Relaxed structures: I4/mcm CuAl2(101) on Fm-3m Rh2P(100)

5 cells of CuAl2(101) on 8 of Rh2P(100), with [10-1] along [011]; the film is strained by +3.9% and +1.4% in the plane and −2.3% along its normal. The learned potential PET-MAD placed the film on the substrate, for up to three pairs of terminations. DFT then relaxed up to 6 Å on each side of the interface, with the rest of the substrate held and the rest of the film rigid, and the same atoms of each slab alone.

The interface (70 Al, 35 Cu, 40 P and 80 Rh atoms), relaxed in r2SCAN+rVV10:
225
Lattice="-7.7754 0 0 -3.8877 -15.5507 0 0 0 38.4" pbc="T T F"
P -9.718 -13.606 6.588
P -5.83 -13.606 6.588
P -9.718 -9.718 6.588
P -5.83 -9.718 6.588
P -5.831 -5.83 6.588
P -1.943 -5.83 6.588
P -5.83 -1.943 6.588
P -1.943 -1.943 6.588
Rh -7.774 -13.607 7.797
Rh -3.886 -13.607 7.797
Rh -9.717 -11.662 7.796
Rh -5.83 -11.662 7.796
Rh -7.774 -9.719 7.797
Rh -3.886 -9.719 7.797
Rh -9.717 -7.774 7.796
Rh -5.83 -7.774 7.796
Rh -7.774 -5.832 7.797
Rh -3.886 -5.832 7.797
Rh -5.83 -3.887 7.796
Rh -1.942 -3.887 7.796
Rh -7.774 -1.944 7.797
Rh -3.886 -1.944 7.797
Rh -5.83 0.001 7.796
Rh -1.942 0.001 7.796
P -7.775 -11.663 9.182
P -3.887 -11.663 9.182
P -7.775 -7.775 9.182
P -3.887 -7.775 9.182
P -7.775 -3.887 9.182
P -3.887 -3.887 9.182
P -3.887 0 9.182
P 0.001 0 9.182
Rh -7.775 -13.608 10.544
Rh -3.888 -13.608 10.544
Rh -9.72 -11.664 10.544
Rh -5.832 -11.664 10.544
Rh -7.775 -9.72 10.544
Rh -3.888 -9.72 10.544
Rh -5.832 -7.776 10.544
Rh -1.944 -7.776 10.544
Rh -7.775 -5.833 10.544
Rh -3.888 -5.833 10.544
Rh -5.832 -3.889 10.544
Rh -1.944 -3.889 10.544
Rh -7.775 -1.945 10.544
Rh -3.888 -1.945 10.544
Rh -5.832 -0.001 10.544
Rh -1.944 -0.001 10.544
P -9.719 -13.607 11.907
P -5.832 -13.607 11.907
P -9.719 -9.719 11.907
P -5.832 -9.719 11.907
P -5.832 -5.832 11.907
P -1.944 -5.832 11.907
P -5.832 -1.944 11.907
P -1.944 -1.944 11.907
Rh -7.775 -13.607 13.281
Rh -3.888 -13.607 13.281
Rh -9.719 -11.663 13.281
Rh -5.832 -11.663 13.281
Rh -7.775 -9.719 13.281
Rh -3.888 -9.719 13.281
Rh -5.832 -7.775 13.281
Rh -1.944 -7.775 13.281
Rh -7.775 -5.832 13.281
Rh -3.888 -5.832 13.281
Rh -5.832 -3.888 13.281
Rh -1.944 -3.888 13.281
Rh -7.775 -1.944 13.281
Rh -3.888 -1.944 13.281
Rh -5.832 0 13.281
Rh -1.944 0 13.281
P -7.776 -7.783 14.639
P -3.886 -7.784 14.631
P -7.771 -3.875 14.637
P -3.889 -3.872 14.639
P -11.66 -15.542 14.666
P -7.778 -15.544 14.663
P -7.779 -11.669 14.661
P -3.887 -11.676 14.662
Rh -5.846 -11.671 16.024
Rh -3.888 -9.722 15.991
Rh -5.829 -7.771 16.005
Rh -1.946 -7.77 16
Rh -7.782 -5.825 15.952
Rh -3.878 -5.828 15.963
Rh -5.826 -3.884 16.016
Rh -1.943 -3.877 15.995
Rh -7.768 -1.943 16.033
Rh -3.884 -1.935 16.023
Rh -5.835 -0.001 16.047
Rh -1.939 -0.004 16.038
Rh -7.782 -13.614 16.07
Rh -3.89 -13.608 16.081
Rh -9.713 -11.665 16.051
Rh -7.776 -9.715 16.06
P -5.82 -5.833 17.334
P -5.856 -13.64 17.43
P -9.708 -9.697 17.387
P -5.842 -9.714 17.378
P -1.953 -5.803 17.364
P -5.831 -1.958 17.415
P -1.928 -1.957 17.41
P -9.726 -13.617 17.451
Rh -7.751 -5.831 18.615
Rh -3.885 -9.702 18.687
Rh -5.845 -7.773 18.745
Rh -1.952 -7.726 18.727
Rh -3.914 -5.828 18.663
Rh -1.942 -3.917 18.722
Rh -9.806 -11.667 18.814
Rh -5.793 -11.675 18.768
Rh -5.838 -3.91 18.77
Rh -7.779 -2.009 18.81
Rh -3.876 -1.988 18.766
Rh -5.839 -0.031 18.83
Rh -1.982 -0.032 18.816
Rh -7.795 -13.666 18.909
Rh -3.93 -13.616 18.895
Rh -7.794 -9.675 18.877
Al -7.817 -11.667 20.238
Al -3.883 -7.585 20.284
Al -7.828 -7.542 20.297
Al -7.8 -4.065 20.274
Al -3.857 -4.026 20.273
Al -0.096 -0.142 20.344
Al -5.662 -9.723 20.413
Al -9.856 -9.538 20.415
Al -3.852 -0.133 20.424
Al -5.784 -2.072 20.471
Al -9.858 -13.622 20.556
Cu -5.805 -5.806 20.619
Cu -1.924 -2.102 20.637
Al -5.768 -13.412 20.741
Cu -3.912 -11.537 20.659
Cu -7.728 -9.623 21.721
Al -9.901 -11.262 22.342
Al -5.909 -7.69 22.29
Cu -7.579 -5.688 22.342
Al -1.809 -4.065 22.262
Cu -3.753 -2.457 22.289
Cu -3.636 -8.931 22.41
Cu -5.462 -0.638 22.403
Cu -11.363 -14.741 22.514
Cu -7.427 -11.987 22.586
Al -5.185 -4.681 22.826
Al -1.079 -1.399 22.843
Al -5.207 -10.942 22.874
Al -9.122 -7.848 22.865
Al -8.945 -13.908 23.068
Al -3.71 -6.698 23.942
Al -7.524 -3.59 23.99
Al -3.546 -0.523 23.992
Al -3.707 -12.861 24.078
Al -7.564 -9.825 24.1
Cu -9.147 -5.651 24.217
Cu -5.21 -2.536 24.247
Cu -5.143 -14.986 24.343
Cu -5.146 -8.779 24.367
Cu -9.004 -11.881 24.462
Al -6.621 -12.951 24.659
Al -2.813 -9.804 24.677
Al -6.739 -6.62 24.685
Al -2.886 -3.511 24.689
Al -6.69 -0.444 24.666
Al -9.095 -13.982 25.811
Al -5.208 -10.872 25.811
Al -9.095 -7.762 25.811
Al -5.208 -4.652 25.811
Al -1.32 -1.542 25.811
Cu -6.719 -14.99 26.168
Cu -10.607 -11.88 26.168
Cu -6.719 -8.769 26.168
Cu -2.832 -5.659 26.168
Cu -6.719 -2.549 26.168
Al -4.346 -13.981 26.529
Al -8.233 -10.871 26.529
Al -4.346 -7.761 26.529
Al -8.233 -4.651 26.529
Al -4.346 -1.541 26.529
Al -6.779 -12.903 27.632
Al -2.891 -9.793 27.632
Al -6.779 -6.683 27.632
Al -2.891 -3.573 27.632
Al -6.779 -0.463 27.632
Cu -8.297 -14.993 27.975
Cu -4.409 -11.883 27.975
Cu -8.297 -8.773 27.975
Cu -4.409 -5.662 27.975
Cu -8.297 -2.552 27.975
Al -9.8 -12.916 28.335
Al -5.912 -9.806 28.335
Al -2.025 -6.696 28.335
Al -5.912 -3.586 28.335
Al -2.025 -0.476 28.335
Al -4.427 -13.974 29.411
Al -8.315 -10.864 29.411
Al -4.427 -7.754 29.411
Al -8.315 -4.644 29.411
Al -4.427 -1.534 29.411
Cu -9.878 -15.014 29.813
Cu -5.99 -11.904 29.813
Cu -9.878 -8.794 29.813
Cu -5.99 -5.684 29.813
Cu -2.102 -2.574 29.813
Al -7.601 -13.939 30.176
Al -3.713 -10.829 30.176
Al -7.601 -7.718 30.176
Al -3.713 -4.608 30.176
Al -7.601 -1.498 30.176
Al -9.996 -12.906 31.235
Al -6.108 -9.796 31.235
Al -2.22 -6.686 31.235
Al -6.108 -3.575 31.235
Al -2.22 -0.465 31.235
Cu -3.747 -14.966 31.659
Cu -7.635 -11.856 31.659
Cu -3.747 -8.746 31.659
Cu -7.635 -5.636 31.659
Cu -3.747 -2.526 31.659
Al -5.563 -13.343 31.869
Al -9.451 -10.233 31.869
Al -5.563 -7.123 31.869
Al -1.676 -4.013 31.869
Al -5.563 -0.902 31.869

The strained slab of I4/mcm CuAl2(101) alone (70 Al and 35 Cu atoms), relaxed in r2SCAN+rVV10:
105
Lattice="-7.7754 0 0 -3.8877 -15.5507 0 0 0 25.6" pbc="T T F"
Al -7.986 -13.331 7.04
Al -4.098 -10.22 7.04
Al -7.986 -7.111 7.04
Al -4.098 -4 7.04
Al -7.986 -0.89 7.04
Cu -9.828 -14.974 7.322
Cu -5.94 -11.864 7.322
Cu -9.828 -8.753 7.322
Cu -5.94 -5.643 7.322
Cu -2.053 -2.533 7.322
Al -3.608 -12.909 7.74
Al -7.496 -9.799 7.739
Al -3.608 -6.689 7.739
Al -7.496 -3.579 7.74
Al -3.608 -0.469 7.739
Al -5.99 -13.967 8.805
Al -9.878 -10.857 8.805
Al -5.99 -7.747 8.805
Al -2.103 -4.637 8.805
Al -5.99 -1.527 8.805
Cu -11.456 -15.014 9.151
Cu -7.568 -11.904 9.151
Cu -3.681 -8.793 9.151
Cu -7.568 -5.683 9.151
Cu -3.681 -2.573 9.151
Al -9.095 -13.982 9.519
Al -5.207 -10.872 9.519
Al -9.095 -7.761 9.518
Al -5.207 -4.651 9.518
Al -1.32 -1.541 9.519
Al -3.707 -12.907 10.633
Al -7.594 -9.797 10.633
Al -3.707 -6.686 10.633
Al -7.594 -3.576 10.633
Al -3.707 -0.466 10.633
Cu -5.232 -14.975 10.993
Cu -9.12 -11.864 10.993
Cu -5.232 -8.754 10.993
Cu -9.119 -5.644 10.993
Cu -5.232 -2.534 10.993
Al -6.729 -12.867 11.338
Al -2.841 -9.757 11.338
Al -6.729 -6.647 11.338
Al -2.841 -3.537 11.338
Al -6.729 -0.427 11.338
Al -9.15 -13.966 12.443
Al -5.262 -10.856 12.443
Al -9.15 -7.746 12.443
Al -5.262 -4.636 12.443
Al -1.374 -1.526 12.443
Cu -6.774 -14.974 12.8
Cu -10.661 -11.864 12.8
Cu -6.774 -8.754 12.8
Cu -2.886 -5.643 12.8
Cu -6.774 -2.533 12.8
Al -4.4 -13.965 13.161
Al -8.288 -10.855 13.161
Al -4.4 -7.745 13.161
Al -8.288 -4.635 13.161
Al -4.4 -1.525 13.161
Al -6.833 -12.887 14.264
Al -2.945 -9.777 14.264
Al -6.833 -6.667 14.264
Al -2.945 -3.557 14.264
Al -6.833 -0.447 14.264
Cu -8.351 -14.977 14.607
Cu -4.463 -11.867 14.607
Cu -8.351 -8.757 14.607
Cu -4.463 -5.646 14.607
Cu -8.351 -2.536 14.607
Al -9.854 -12.9 14.967
Al -5.966 -9.79 14.967
Al -2.079 -6.68 14.967
Al -5.966 -3.57 14.967
Al -2.079 -0.46 14.967
Al -4.481 -13.958 16.043
Al -8.369 -10.848 16.043
Al -4.481 -7.738 16.043
Al -8.369 -4.628 16.043
Al -4.481 -1.518 16.043
Cu -9.932 -14.998 16.445
Cu -6.044 -11.888 16.445
Cu -9.932 -8.778 16.445
Cu -6.044 -5.668 16.445
Cu -2.156 -2.558 16.445
Al -7.655 -13.923 16.808
Al -3.767 -10.813 16.808
Al -7.655 -7.703 16.808
Al -3.767 -4.593 16.808
Al -7.655 -1.482 16.808
Al -10.05 -12.89 17.867
Al -6.162 -9.78 17.867
Al -2.275 -6.67 17.867
Al -6.162 -3.559 17.867
Al -2.275 -0.449 17.867
Cu -3.802 -14.95 18.291
Cu -7.689 -11.84 18.291
Cu -3.802 -8.73 18.291
Cu -7.689 -5.62 18.291
Cu -3.802 -2.51 18.291
Al -5.618 -13.327 18.501
Al -9.505 -10.217 18.501
Al -5.617 -7.107 18.501
Al -1.73 -3.997 18.501
Al -5.618 -0.887 18.501
